Relaxed structures from a DFT study of an O vacancy holding one H in amorphous In-Ga-Zn oxide (In:Ga:Zn = 5:1:6)

They can include metastable forms and reference structures, such as a clean host or a free molecule. Learned potentials proposed many of the starting structures, and made any amorphous part.

A periodic cell (Ga6HIn30O89Zn36, charge +1), relaxed in r2SCAN:
162
Lattice="12.7285 0 0 0 12.7285 0 0 0 12.7285" pbc="T T T"
In 4.755 5.044 0.34
O 8.196 5.906 0.333
O 5.192 7.161 0.256
Ga 12.411 7.355 0.266
O 11.662 2.414 0.427
Zn 11.209 4.335 0.406
O 0.024 5.494 0.36
In 7.061 10.472 0.485
Zn 3.896 1.25 0.948
O 12.425 10.541 0.897
Zn 9.153 7.443 0.995
O 2.68 5.615 1.186
O 3.316 9.017 1.228
O 2.022 1.045 1.257
O 9.077 10.463 1.338
Zn 1.15 11.872 1.392
O 9.714 0.84 1.491
In 10.796 11.711 1.458
O 5.722 1.345 1.698
In 8.161 4.316 1.775
Zn 5.149 8.408 1.794
O 0.431 7.765 1.917
O 5.946 4.551 2.043
In 7.721 0.648 2.071
O 10.223 4.148 2.086
O 6.282 9.859 2.277
O 12.376 0.299 2.449
In 0.942 5.58 2.359
In 11.181 2.151 2.538
Zn 1.81 9.045 2.487
O 9.927 7.852 2.726
O 0.245 3.405 2.927
O 7.8 2.611 3.036
Zn 8.965 9.627 3.058
O 1.471 10.855 3.092
In 1.644 1.843 3.188
In 5.626 2.722 3.347
Zn 11.794 8.221 3.25
O 3.515 2.785 3.424
O 5.152 7.247 3.354
O 7.984 5.696 3.489
Ga 6.152 5.755 3.48
O 10.631 10.929 3.67
O 7.792 12.151 3.666
O 12.052 6.187 3.753
O 4.633 12.222 3.908
Zn 12.588 11.839 4.013
In 9.94 6.104 4.112
In 6.297 10.781 4.218
O 1.791 5.5 4.263
O 2.285 8.357 4.3
O 10.395 1.451 4.413
Zn 9.072 2.88 4.513
In 2.973 11.194 4.461
Zn 9.497 12.472 4.475
O 1.618 0.315 4.635
Ga 4.033 7.932 4.646
O 5.354 4.613 4.725
O 8.153 9.537 4.8
In 3.183 4.182 4.938
In 12.635 4.387 4.922
O 12.362 8.834 5.028
O 4.591 9.66 4.956
O 10.572 4.265 5.088
Zn 0.937 7.183 5.084
O 5.996 1.828 5.181
O 1.375 2.947 5.445
Zn 4.893 0.378 5.61
In 10.48 9.912 5.62
O 9.956 7.497 5.798
O 12.207 11.521 5.927
O 8.28 3.516 6.147
O 4.098 6.783 6.056
Ga 1.63 1.278 6.208
Zn 8.147 8.165 6.174
O 5.974 11.565 6.329
O 9.53 11.768 6.368
O 0.242 5.914 6.515
Ga 6.983 2.356 6.59
In 0.723 10 6.568
O 2.622 11.058 6.619
In 5.489 5.323 6.714
O 3.436 1.14 6.809
Zn 10.078 3.663 6.902
Zn 4.597 10.316 6.933
O 3.304 4.377 7.018
O 7.208 6.586 7.123
In 11.209 0.244 7.182
In 11.419 7.114 7.312
Zn 3.104 7.609 7.486
O 11.339 9.266 7.532
In 7.714 11.577 7.482
O 0.469 0.988 7.582
O 5.846 3.427 7.603
O 1.359 8.425 7.639
O 7.566 0.969 7.668
Zn 1.572 5.072 7.732
O 7.785 9.431 7.708
Zn 3.96 2.703 7.816
O 10.447 2.069 7.931
O 10.292 5.324 7.971
O 4.562 8.759 8.003
Zn 6.332 8.037 8.137
Zn 3.15 12.353 8.142
Zn 8.388 5.637 8.406
H 5.295 6.128 8.586
O 0.437 3.89 8.832
O 2.391 6.414 8.933
O 10.932 11.885 8.954
O 4.521 11.359 9.08
In 8.721 1.83 9.153
Ga 11.212 10.097 9.191
O 8.085 3.838 9.358
O 2.645 0.916 9.521
In 0.837 1.978 9.461
O 11.942 6.946 9.489
O 4.158 3.402 9.624
Zn 6.152 3.368 9.621
In 11.547 4.842 9.601
In 4.114 5.486 9.737
Zn 7.99 9.552 9.724
In 1.236 8.088 9.762
O 7.622 11.534 9.77
Zn 4.652 9.491 9.884
O 6.385 8.473 10.045
O 0.105 9.892 10.05
O 8.572 6.526 10.201
O 9.858 9.295 10.177
O 6.622 1.563 10.369
Zn 10.272 7.397 10.531
In 5.692 12.291 10.527
Zn 11.336 12.636 10.695
O 9.716 1.161 10.806
O 3.147 8.803 10.837
O 0.313 0.644 11.011
Zn 3.483 2.355 11.083
Zn 2.324 12.58 11.078
O 6.115 5.098 11.168
O 10.513 4.431 11.299
In 8.402 4.663 11.301
Zn 8.688 12.258 11.286
O 1.634 2.985 11.47
O 3.244 5.651 11.523
In 6.846 7.167 11.605
O 4.227 0.569 11.784
O 5.434 10.58 11.843
O 0.968 7.996 11.902
Zn 0.422 10.131 11.922
O 10.365 11.522 11.973
Zn 9.875 9.65 12.241
Zn 1.748 4.667 12.33
In 6.312 1.916 12.409
Zn 3.643 10.274 12.421
O 2.022 11.267 12.36
Zn 9.851 1.941 12.545
In 2.989 7.482 12.537
O 10.728 7.792 12.465
O 8.021 8.689 12.492
Zn 0.646 1.761 12.651
O 4.508 3.024 12.684
O 8.12 3.019 12.701
O 7.335 12.6 12.712

A periodic cell (Ga6HIn30O89Zn36, charge +1), relaxed in HSE06:
162
Lattice="12.7285 0 0 0 12.7285 0 0 0 12.7285" pbc="T T T"
O 7.327 12.598 0.002
O 5.208 7.15 0.246
In 4.788 5.042 0.319
O 8.211 5.898 0.341
Ga 12.419 7.344 0.265
O 11.652 2.389 0.422
Zn 11.22 4.313 0.407
O 0.026 5.486 0.381
In 7.06 10.475 0.485
Zn 3.893 1.248 0.935
O 12.398 10.529 0.887
Zn 9.16 7.444 0.996
O 2.684 5.622 1.172
O 3.313 8.991 1.209
O 2.013 1.051 1.28
O 9.071 10.451 1.354
In 10.773 11.701 1.436
Zn 1.123 11.861 1.403
O 9.692 0.824 1.483
O 5.721 1.358 1.7
In 8.169 4.312 1.776
Zn 5.145 8.396 1.789
O 0.429 7.766 1.915
O 5.952 4.563 2.043
In 7.712 0.652 2.085
O 10.215 4.094 2.073
O 6.21 9.908 2.238
O 12.323 0.24 2.425
In 0.956 5.603 2.351
In 11.18 2.116 2.521
Zn 1.832 9.032 2.494
O 9.927 7.843 2.74
O 0.237 3.375 2.93
O 7.784 2.616 3.029
Zn 8.976 9.622 3.088
O 1.482 10.846 3.106
In 1.673 1.877 3.19
Zn 11.794 8.224 3.249
In 5.629 2.736 3.344
O 3.527 2.807 3.441
O 5.192 7.264 3.37
O 8.002 5.681 3.495
Ga 6.171 5.759 3.48
O 12.051 6.184 3.745
O 10.608 10.883 3.718
O 7.77 12.164 3.675
O 4.635 12.238 3.914
Zn 12.584 11.833 4.012
In 9.943 6.121 4.131
O 1.78 5.471 4.246
In 6.279 10.774 4.195
O 2.298 8.297 4.274
O 10.378 1.442 4.378
Zn 9.079 2.887 4.492
In 2.973 11.24 4.451
Zn 9.485 12.454 4.486
O 1.6 0.35 4.617
Ga 4.046 7.937 4.644
O 5.351 4.642 4.728
O 8.03 9.51 4.755
In 3.189 4.198 4.944
In 12.635 4.382 4.892
O 4.556 9.681 4.934
O 12.392 8.835 5.034
O 10.584 4.284 5.087
Zn 0.931 7.165 5.07
O 5.975 1.874 5.193
O 1.379 2.974 5.461
Zn 4.922 0.388 5.612
In 10.541 9.92 5.655
O 9.957 7.532 5.799
O 12.227 11.508 5.941
O 8.299 3.499 6.139
O 4.117 6.805 6.066
Ga 1.628 1.298 6.2
Zn 8.135 8.197 6.161
O 5.972 11.567 6.33
O 9.538 11.746 6.385
O 0.228 5.917 6.508
Ga 6.986 2.375 6.593
In 0.757 9.989 6.558
O 2.618 11.078 6.591
In 5.494 5.344 6.711
O 3.43 1.151 6.804
Zn 10.09 3.652 6.894
Zn 4.584 10.316 6.909
O 3.306 4.397 7.012
O 7.201 6.588 7.139
In 11.225 0.221 7.201
In 11.407 7.1 7.312
Zn 3.128 7.615 7.509
O 11.359 9.243 7.543
In 7.704 11.586 7.474
O 0.465 1.006 7.571
O 5.862 3.462 7.606
O 7.56 0.98 7.669
Zn 1.547 5.062 7.729
O 1.399 8.46 7.665
O 7.789 9.45 7.704
Zn 3.978 2.723 7.793
O 10.439 2.038 7.909
O 10.292 5.316 7.97
O 4.58 8.779 8.005
Zn 3.158 12.374 8.14
Zn 6.346 8.053 8.151
Zn 8.386 5.628 8.418
H 5.292 6.128 8.618
O 0.421 3.881 8.855
O 2.373 6.407 8.931
O 10.974 11.863 8.957
In 8.729 1.834 9.136
O 4.504 11.377 9.099
Ga 11.227 10.076 9.2
O 8.099 3.823 9.373
O 2.625 0.921 9.522
In 0.834 1.972 9.458
O 11.932 6.935 9.477
O 4.161 3.402 9.612
Zn 6.158 3.374 9.637
In 11.538 4.846 9.6
In 4.081 5.469 9.712
Zn 7.992 9.573 9.717
In 1.238 8.084 9.763
O 7.606 11.548 9.759
Zn 4.657 9.499 9.887
O 6.398 8.475 10.058
O 0.103 9.861 10.071
O 8.576 6.514 10.211
O 9.86 9.293 10.173
O 6.596 1.557 10.392
Zn 10.271 7.399 10.54
In 5.676 12.299 10.533
Zn 11.32 12.635 10.701
O 9.699 1.164 10.792
O 3.148 8.797 10.837
O 0.3 0.655 11.001
Zn 3.489 2.358 11.075
Zn 2.312 12.585 11.086
O 6.147 5.09 11.177
O 10.517 4.44 11.295
In 8.409 4.662 11.31
Zn 8.661 12.276 11.282
O 1.644 2.985 11.478
O 3.275 5.644 11.518
In 6.86 7.165 11.602
O 4.2 0.567 11.784
O 5.436 10.597 11.84
O 0.981 7.956 11.895
Zn 0.453 10.104 11.939
O 10.335 11.524 11.97
Zn 9.872 9.646 12.241
Zn 1.768 4.669 12.334
In 6.319 1.918 12.423
Zn 3.647 10.271 12.429
O 2.021 11.266 12.375
Zn 9.832 1.931 12.547
In 3.009 7.47 12.519
O 10.74 7.79 12.471
O 8.017 8.691 12.5
Zn 0.646 1.766 12.645
O 4.527 3.028 12.675
O 8.113 3.023 12.701

A periodic cell (Ga6In30O90Zn36), relaxed in r2SCAN:
162
Lattice="12.7285 0 0 0 12.7285 0 0 0 12.7285" pbc="T T T"
O 8.203 2.984 0.017
O 5.22 7.143 0.228
Ga 12.445 7.347 0.246
In 4.81 5.019 0.318
O 11.713 2.39 0.427
Zn 11.261 4.314 0.429
O 0.064 5.488 0.356
O 8.312 5.896 0.37
In 7.066 10.458 0.457
Zn 3.943 1.194 0.93
O 12.443 10.497 0.922
Zn 9.191 7.467 1.005
O 2.722 5.61 1.156
O 3.34 8.991 1.182
O 2.065 1.052 1.288
O 9.085 10.457 1.312
Zn 1.164 11.874 1.404
O 9.748 0.817 1.497
In 10.815 11.685 1.453
O 5.754 1.368 1.682
In 8.22 4.316 1.792
Zn 5.164 8.38 1.776
O 0.466 7.762 1.898
In 7.742 0.658 2.04
O 10.279 4.096 2.1
O 5.987 4.553 2.056
O 6.273 9.853 2.247
In 0.992 5.597 2.346
O 12.383 0.256 2.419
In 11.226 2.117 2.534
Zn 1.852 9.041 2.453
O 9.957 7.887 2.735
O 0.284 3.4 2.913
O 7.84 2.61 3.036
Zn 8.969 9.652 3.05
O 1.497 10.843 3.089
In 1.739 1.901 3.213
Zn 11.827 8.261 3.215
In 5.662 2.736 3.349
O 5.178 7.226 3.347
O 3.566 2.858 3.521
Ga 6.199 5.749 3.498
O 8.03 5.702 3.499
O 7.815 12.133 3.615
O 12.067 6.202 3.728
O 10.637 10.916 3.658
O 4.629 12.195 3.869
Zn 12.622 11.859 4.011
In 9.961 6.165 4.147
In 6.306 10.775 4.189
O 1.802 5.504 4.263
O 2.321 8.337 4.26
O 10.437 1.444 4.425
Zn 9.116 2.89 4.506
In 2.995 11.15 4.463
Zn 9.504 12.472 4.451
O 1.632 0.337 4.618
Ga 4.056 7.89 4.651
O 5.423 4.609 4.763
O 8.118 9.552 4.768
In 12.635 4.389 4.88
In 3.239 4.282 5.037
O 12.409 8.868 4.997
O 4.618 9.62 4.953
O 6.068 1.749 5.122
O 10.573 4.299 5.101
Zn 0.932 7.204 5.051
O 1.394 2.984 5.456
Zn 4.885 0.369 5.569
In 10.505 9.911 5.606
O 9.992 7.604 5.784
O 12.219 11.55 5.912
O 4.068 6.674 6.023
O 8.275 3.493 6.129
Ga 1.634 1.299 6.196
Zn 8.117 8.235 6.18
O 5.98 11.566 6.291
O 9.544 11.76 6.337
O 0.201 5.941 6.472
Ga 7.001 2.297 6.562
In 0.731 10.033 6.561
O 2.652 11.04 6.601
O 3.443 1.115 6.776
In 5.648 5.309 6.751
Zn 10.051 3.68 6.921
Zn 4.685 10.261 6.928
O 7.36 6.619 6.996
O 3.239 4.336 7.144
In 11.186 0.278 7.154
In 11.409 7.143 7.316
Zn 3.114 7.591 7.452
O 11.38 9.298 7.53
In 7.722 11.562 7.461
O 0.449 1.025 7.553
O 5.848 3.326 7.565
O 1.392 8.469 7.62
O 7.599 0.93 7.651
Zn 1.461 5.029 7.657
O 7.776 9.46 7.711
Zn 4.006 2.634 7.824
O 10.408 2.077 7.938
O 10.297 5.353 7.963
O 4.587 8.709 7.986
Zn 3.194 12.314 8.107
Zn 6.272 7.764 8.282
Zn 8.376 5.675 8.416
O 5.578 5.899 8.757
O 0.415 3.877 8.851
O 2.227 6.426 8.865
O 10.95 11.91 8.933
O 4.585 11.357 9.054
In 8.663 1.833 9.175
Ga 11.211 10.125 9.187
In 0.849 1.961 9.45
O 8.138 3.867 9.355
O 2.626 0.851 9.478
In 3.811 5.342 9.549
O 11.934 6.974 9.48
O 4.183 3.31 9.639
Zn 6.166 3.623 9.618
In 11.537 4.864 9.596
In 1.226 8.138 9.736
Zn 7.981 9.564 9.684
O 7.645 11.556 9.782
Zn 4.691 9.492 9.855
O 6.415 8.495 10.092
O 0.099 9.923 10.062
O 8.599 6.519 10.223
O 9.858 9.314 10.163
O 6.627 1.616 10.359
Zn 10.278 7.422 10.536
In 5.724 12.321 10.524
Zn 11.343 12.657 10.676
O 9.728 1.166 10.801
O 3.154 8.828 10.794
O 0.328 0.64 11.014
Zn 3.503 2.307 11.098
Zn 2.317 12.546 11.051
O 10.574 4.417 11.318
In 8.477 4.636 11.338
Zn 8.71 12.258 11.296
O 6.296 4.934 11.381
O 1.661 2.975 11.454
O 3.298 5.622 11.475
In 6.878 7.111 11.585
O 4.199 0.53 11.765
O 5.438 10.598 11.831
O 0.999 7.984 11.875
Zn 0.419 10.123 11.938
O 10.402 11.521 11.965
Zn 9.867 9.652 12.224
Zn 1.802 4.653 12.328
In 6.354 2.002 12.387
Zn 3.652 10.277 12.397
O 2.019 11.262 12.371
In 3.043 7.467 12.462
O 10.766 7.81 12.458
O 8.033 8.659 12.499
Zn 9.906 1.913 12.551
Zn 0.7 1.748 12.656
O 4.493 2.995 12.708
O 7.342 12.602 12.7

A periodic cell (Ga6HIn30O89Zn36, net moment 1 μB), relaxed in r2SCAN:
162
Lattice="12.7285 0 0 0 12.7285 0 0 0 12.7285" pbc="T T T"
O 7.333 12.572 0.008
O 8.177 2.962 0.065
O 5.259 7.143 0.222
In 4.864 5.01 0.316
O 0.093 5.441 0.33
Ga 12.456 7.301 0.317
O 11.717 2.371 0.434
Zn 11.274 4.302 0.449
O 8.247 5.876 0.399
In 7.033 10.425 0.464
Zn 3.968 1.232 0.965
Zn 9.179 7.427 0.993
O 2.753 5.576 1.116
O 12.104 10.063 1.079
O 3.373 8.969 1.206
O 2.097 1.125 1.345
O 9.029 10.484 1.283
In 10.779 11.687 1.444
O 9.736 0.83 1.498
Zn 1.281 11.979 1.491
O 5.764 1.376 1.748
Zn 5.184 8.337 1.812
In 8.219 4.322 1.854
O 0.507 7.694 1.96
In 7.75 0.668 2.095
O 10.282 4.088 2.103
O 6.015 4.592 2.105
O 12.388 0.156 2.308
In 1.009 5.524 2.32
O 6.375 9.758 2.307
In 11.254 2.095 2.524
Zn 1.925 8.944 2.505
O 10.009 7.948 2.668
Zn 11.803 8.943 2.808
O 0.29 3.357 2.895
Zn 8.888 9.619 2.974
O 1.496 10.796 3.037
O 7.861 2.615 3.101
In 1.82 1.98 3.291
In 5.694 2.786 3.412
O 5.075 7.165 3.351
O 8.086 5.771 3.505
O 3.615 2.949 3.563
Ga 6.249 5.806 3.587
O 10.688 10.897 3.604
O 12.111 6.082 3.715
O 7.81 12.141 3.662
O 4.627 12.155 3.889
Zn 12.621 11.874 4.001
In 10.073 6.223 4.063
O 1.804 5.5 4.227
In 6.316 10.758 4.222
O 10.481 1.403 4.395
O 2.308 8.392 4.373
In 2.986 11.092 4.447
Zn 9.176 2.887 4.539
Zn 9.519 12.447 4.466
O 1.639 0.314 4.588
Ga 4.06 7.85 4.734
O 5.489 4.617 4.817
Zn 0.745 7.208 4.831
O 12.339 8.912 4.849
O 8.274 9.642 4.772
In 12.655 4.358 4.899
O 4.632 9.591 4.964
O 10.587 4.279 5.118
In 3.279 4.403 5.079
O 6.048 1.755 5.182
O 1.415 2.934 5.412
Zn 4.893 0.339 5.583
In 10.469 9.878 5.581
O 9.974 7.522 5.806
O 12.238 11.524 5.893
O 3.861 6.536 6.018
Zn 8.128 8.163 5.992
Ga 1.66 1.264 6.19
O 8.316 3.455 6.18
O 6.546 7.19 6.201
O 5.98 11.519 6.316
O 9.564 11.768 6.353
O 0.203 5.935 6.479
In 0.723 9.937 6.461
Ga 6.992 2.323 6.604
O 2.622 11.021 6.582
O 3.456 1.076 6.805
In 5.669 5.398 6.786
Zn 10.113 3.646 6.928
Zn 4.585 10.272 6.926
In 11.249 0.221 7.163
O 3.167 4.27 7.176
In 11.403 7.095 7.343
Zn 2.99 7.528 7.441
O 11.365 9.26 7.516
In 7.734 11.55 7.466
O 0.499 0.99 7.568
O 5.848 3.402 7.604
O 7.553 0.922 7.693
Zn 1.451 5.054 7.727
O 1.332 8.479 7.695
O 7.85 9.437 7.678
Zn 3.996 2.636 7.821
O 10.457 2.021 7.926
Zn 6.313 8.112 7.928
O 10.276 5.296 8.028
O 4.454 8.686 7.967
Zn 3.157 12.287 8.135
H 6.949 5.905 8.242
Zn 8.434 5.49 8.598
O 0.384 3.847 8.862
O 10.983 11.87 8.947
O 2.263 6.4 8.953
O 4.561 11.295 9.05
In 8.753 1.732 9.161
Ga 11.234 10.077 9.194
O 2.633 0.797 9.537
In 0.885 1.951 9.463
O 8.152 3.696 9.493
In 4.036 5.414 9.514
O 11.948 6.929 9.499
O 4.195 3.312 9.645
Zn 6.183 3.374 9.659
In 11.543 4.831 9.669
Zn 8.002 9.512 9.688
In 1.222 8.127 9.795
Zn 4.662 9.408 9.839
O 7.636 11.496 9.816
O 6.4 8.38 9.91
O 9.87 9.288 10.184
O 0.049 9.874 10.195
O 8.673 6.463 10.32
O 6.572 1.503 10.402
In 5.674 12.248 10.541
Zn 10.323 7.408 10.56
Zn 11.376 12.614 10.688
O 9.731 1.093 10.834
O 3.138 8.861 10.858
O 0.335 0.646 11.047
Zn 3.535 2.267 11.095
Zn 2.24 12.517 11.14
O 6.256 5.005 11.231
Zn 8.715 12.193 11.336
O 10.553 4.311 11.354
In 8.455 4.6 11.413
O 3.38 5.62 11.434
O 1.696 2.955 11.453
In 6.886 7.128 11.534
O 4.125 0.453 11.828
O 1.011 7.943 11.936
O 5.397 10.539 11.852
O 10.453 11.49 11.989
Zn 0.334 9.992 12.117
Zn 1.861 4.661 12.258
Zn 9.931 9.607 12.277
In 6.386 1.899 12.434
O 8.032 8.665 12.445
Zn 3.574 10.259 12.406
Zn 9.909 1.925 12.546
In 3.071 7.429 12.486
O 10.774 7.716 12.475
O 1.871 11.22 12.493
Zn 0.719 1.784 12.682
O 4.569 2.977 12.682

A periodic cell (Ga6HIn30O89Zn36, net moment 1 μB), relaxed in HSE06:
162
Lattice="12.7285 0 0 0 12.7285 0 0 0 12.7285" pbc="T T T"
O 7.334 12.577 0.03
O 8.169 2.964 0.058
O 5.265 7.136 0.225
In 4.881 5.013 0.306
O 0.091 5.437 0.345
Ga 12.463 7.293 0.31
O 11.707 2.356 0.421
Zn 11.277 4.287 0.438
O 8.265 5.863 0.407
In 7.039 10.431 0.474
Zn 3.963 1.247 0.95
Zn 9.185 7.426 0.988
O 2.751 5.585 1.116
O 12.075 10.05 1.063
O 3.375 8.952 1.2
O 9.03 10.479 1.287
O 2.092 1.137 1.359
In 10.769 11.68 1.437
O 9.726 0.816 1.492
Zn 1.291 11.989 1.499
O 5.764 1.386 1.746
In 8.225 4.315 1.85
Zn 5.188 8.333 1.815
O 0.503 7.695 1.953
In 7.748 0.678 2.101
O 10.273 4.043 2.084
O 6.018 4.593 2.101
O 12.371 0.132 2.291
In 1.011 5.537 2.316
O 6.358 9.78 2.3
In 11.253 2.078 2.502
Zn 1.93 8.939 2.506
O 9.999 7.941 2.679
Zn 11.79 8.932 2.796
O 0.284 3.349 2.886
Zn 8.902 9.626 2.988
O 1.515 10.796 3.043
O 7.846 2.621 3.09
In 1.82 2 3.292
In 5.69 2.79 3.406
O 5.124 7.181 3.373
O 8.1 5.751 3.506
O 3.617 2.948 3.576
Ga 6.264 5.793 3.579
O 10.688 10.887 3.616
O 12.103 6.08 3.705
O 7.801 12.151 3.658
O 4.628 12.155 3.897
Zn 12.623 11.869 3.997
In 10.071 6.235 4.079
O 1.794 5.483 4.218
In 6.31 10.769 4.211
O 10.468 1.405 4.355
O 2.313 8.358 4.356
In 2.988 11.116 4.444
Zn 9.182 2.897 4.517
Zn 9.514 12.441 4.471
O 1.63 0.332 4.574
Ga 4.06 7.851 4.721
O 5.482 4.626 4.81
Zn 0.737 7.201 4.828
O 8.268 9.666 4.776
In 12.65 4.36 4.874
O 12.354 8.922 4.858
O 4.625 9.595 4.947
O 10.596 4.291 5.115
In 3.277 4.41 5.066
O 6.048 1.767 5.175
O 1.394 2.939 5.4
Zn 4.903 0.348 5.583
In 10.495 9.887 5.587
O 9.981 7.534 5.804
O 12.25 11.515 5.902
O 3.888 6.553 6.019
Zn 8.133 8.209 6.011
Ga 1.652 1.275 6.178
O 8.329 3.429 6.174
O 6.635 7.131 6.294
O 5.985 11.521 6.313
O 9.575 11.765 6.364
O 0.187 5.941 6.477
In 0.732 9.928 6.463
Ga 6.997 2.317 6.598
O 2.619 11.024 6.557
O 3.445 1.083 6.795
In 5.662 5.386 6.779
Zn 10.116 3.643 6.916
Zn 4.581 10.269 6.902
O 3.154 4.277 7.142
In 11.266 0.198 7.18
In 11.382 7.08 7.338
Zn 3.021 7.534 7.46
O 11.373 9.242 7.517
In 7.732 11.555 7.458
O 0.497 1.003 7.559
O 5.85 3.397 7.588
O 7.561 0.924 7.698
Zn 1.438 5.05 7.729
O 1.378 8.519 7.719
O 7.845 9.46 7.691
Zn 3.991 2.657 7.802
O 10.463 2 7.904
O 10.25 5.292 8.028
Zn 6.332 8.092 7.972
O 4.485 8.699 7.964
Zn 3.162 12.305 8.132
H 6.849 5.828 8.343
Zn 8.401 5.476 8.612
O 0.368 3.844 8.879
O 11.021 11.849 8.949
O 2.261 6.398 8.953
In 8.778 1.739 9.139
O 4.543 11.311 9.073
Ga 11.243 10.055 9.195
O 2.621 0.817 9.528
In 0.882 1.953 9.456
O 8.149 3.673 9.512
In 4.03 5.423 9.527
O 11.93 6.916 9.481
O 4.197 3.335 9.629
Zn 6.182 3.353 9.649
In 11.523 4.833 9.655
Zn 7.998 9.536 9.697
In 1.225 8.121 9.794
Zn 4.656 9.416 9.832
O 7.622 11.51 9.817
O 6.403 8.391 9.94
O 9.871 9.288 10.184
O 0.045 9.842 10.204
O 8.662 6.458 10.324
O 6.534 1.492 10.426
Zn 10.313 7.407 10.564
In 5.66 12.251 10.552
Zn 11.368 12.61 10.693
O 9.721 1.096 10.817
O 3.145 8.851 10.867
O 0.33 0.657 11.031
Zn 3.544 2.282 11.081
Zn 2.235 12.534 11.141
O 6.269 5.021 11.249
O 10.546 4.332 11.341
Zn 8.698 12.211 11.336
In 8.45 4.603 11.417
O 3.392 5.624 11.441
O 1.705 2.959 11.456
In 6.891 7.131 11.543
O 4.1 0.46 11.824
O 1.022 7.919 11.929
O 5.404 10.568 11.875
O 10.435 11.499 11.992
Zn 0.359 9.979 12.124
Zn 1.869 4.665 12.265
Zn 9.943 9.608 12.281
In 6.39 1.901 12.445
Zn 3.578 10.25 12.411
Zn 9.891 1.913 12.545
In 3.082 7.423 12.486
O 10.782 7.709 12.475
O 8.028 8.666 12.457
O 1.874 11.223 12.497
Zn 0.717 1.795 12.671
O 4.585 2.986 12.673

A periodic cell (Ga6HIn30O89Zn36, charge -1), relaxed in r2SCAN:
162
Lattice="12.7285 0 0 0 12.7285 0 0 0 12.7285" pbc="T T T"
O 7.327 12.581 0.031
O 8.178 2.972 0.086
O 5.265 7.165 0.246
In 4.875 5.029 0.337
O 0.099 5.44 0.301
Ga 12.45 7.299 0.305
O 11.707 2.376 0.42
O 8.267 5.882 0.412
Zn 11.269 4.313 0.46
In 7.038 10.421 0.467
Zn 3.968 1.263 0.98
Zn 9.177 7.44 0.998
O 12.021 10.001 1.034
O 2.756 5.589 1.088
O 3.373 8.969 1.218
O 9.026 10.468 1.284
O 2.098 1.154 1.367
In 10.768 11.68 1.445
O 9.732 0.828 1.503
Zn 1.305 12.019 1.501
O 5.764 1.401 1.769
Zn 5.181 8.336 1.842
In 8.216 4.344 1.876
O 0.496 7.685 1.954
In 7.744 0.678 2.108
O 10.281 4.086 2.111
O 6.013 4.614 2.157
O 12.382 0.138 2.281
In 1.005 5.512 2.295
O 6.392 9.75 2.319
In 11.268 2.09 2.507
Zn 1.916 8.929 2.505
O 9.993 7.944 2.682
O 0.293 3.37 2.849
Zn 11.786 8.925 2.81
Zn 8.864 9.615 2.984
O 1.474 10.787 3.013
O 7.876 2.622 3.106
In 1.832 2.017 3.316
In 5.709 2.812 3.446
O 5.062 7.16 3.376
O 8.084 5.782 3.543
O 3.634 2.978 3.598
O 10.687 10.885 3.6
Ga 6.248 5.815 3.669
O 12.105 6.083 3.711
O 7.825 12.119 3.652
O 4.618 12.157 3.876
Zn 12.605 11.874 3.992
In 10.073 6.22 4.087
O 1.796 5.476 4.199
In 6.309 10.764 4.229
O 10.531 1.366 4.375
O 2.291 8.401 4.375
In 2.964 11.102 4.426
Zn 9.22 2.841 4.527
Zn 9.531 12.431 4.467
O 1.648 0.294 4.566
Zn 0.753 7.194 4.832
Ga 4.054 7.858 4.761
O 12.311 8.894 4.85
O 8.271 9.618 4.792
In 12.659 4.361 4.892
O 5.521 4.648 4.927
O 4.602 9.612 4.94
O 10.593 4.271 5.119
In 3.316 4.465 5.095
O 6.086 1.702 5.154
O 1.343 2.872 5.357
Zn 4.866 0.346 5.573
In 10.438 9.849 5.589
O 9.94 7.506 5.837
O 12.233 11.517 5.885
O 3.771 6.542 6.012
Zn 8.08 8.115 6.01
Ga 1.652 1.243 6.179
O 8.408 3.268 6.195
O 6.384 7.33 6.188
O 5.97 11.518 6.312
In 0.712 9.924 6.444
O 9.559 11.759 6.355
O 0.215 5.94 6.472
Ga 6.989 2.274 6.605
O 2.6 11.028 6.569
O 3.447 1.067 6.797
Zn 10.153 3.639 6.946
Zn 4.55 10.292 6.894
In 5.645 5.472 6.965
O 3.06 4.186 7.128
In 11.254 0.2 7.17
H 7.637 5.696 7.291
In 11.41 7.077 7.357
Zn 2.958 7.521 7.464
O 11.339 9.248 7.523
In 7.725 11.538 7.48
O 0.51 0.957 7.572
O 5.848 3.327 7.596
O 7.542 0.886 7.737
O 1.287 8.471 7.695
O 7.839 9.441 7.704
Zn 3.977 2.65 7.835
Zn 1.46 5.066 7.762
Zn 6.239 8.194 7.934
O 10.505 2.003 7.955
O 4.372 8.751 7.977
O 10.379 5.248 8.061
Zn 3.156 12.292 8.134
Zn 8.469 5.467 8.565
O 0.402 3.841 8.889
O 2.263 6.405 8.987
O 10.981 11.857 8.957
In 8.774 1.753 9.145
O 4.561 11.327 9.073
Ga 11.231 10.063 9.202
O 2.636 0.793 9.541
In 0.895 1.943 9.456
O 8.127 3.703 9.5
In 4.192 5.519 9.466
O 11.942 6.943 9.529
O 4.189 3.35 9.65
Zn 6.162 3.323 9.621
In 11.591 4.836 9.723
Zn 7.995 9.511 9.715
In 1.211 8.115 9.8
Zn 4.633 9.448 9.844
O 6.37 8.4 9.916
O 7.623 11.485 9.854
O 9.868 9.284 10.202
O 0.049 9.873 10.2
O 8.625 6.452 10.259
O 6.567 1.503 10.434
Zn 10.281 7.391 10.551
In 5.669 12.264 10.569
Zn 11.371 12.623 10.691
O 9.722 1.104 10.834
O 3.127 8.897 10.879
O 0.334 0.652 11.053
Zn 3.549 2.303 11.091
Zn 2.245 12.533 11.155
O 6.279 5.014 11.308
Zn 8.704 12.206 11.345
O 10.534 4.338 11.373
In 8.436 4.606 11.417
O 3.442 5.651 11.396
O 1.701 2.962 11.461
In 6.868 7.135 11.534
O 4.108 0.476 11.848
O 1.016 7.952 11.946
O 5.388 10.559 11.883
O 10.441 11.506 11.993
Zn 0.346 9.99 12.122
Zn 1.908 4.691 12.197
Zn 9.979 9.603 12.297
O 8.031 8.663 12.43
Zn 3.566 10.269 12.431
In 6.385 1.925 12.456
In 3.087 7.437 12.473
O 10.76 7.681 12.462
O 1.862 11.233 12.511
Zn 9.893 1.928 12.551
Zn 0.72 1.807 12.684
O 4.564 2.995 12.707
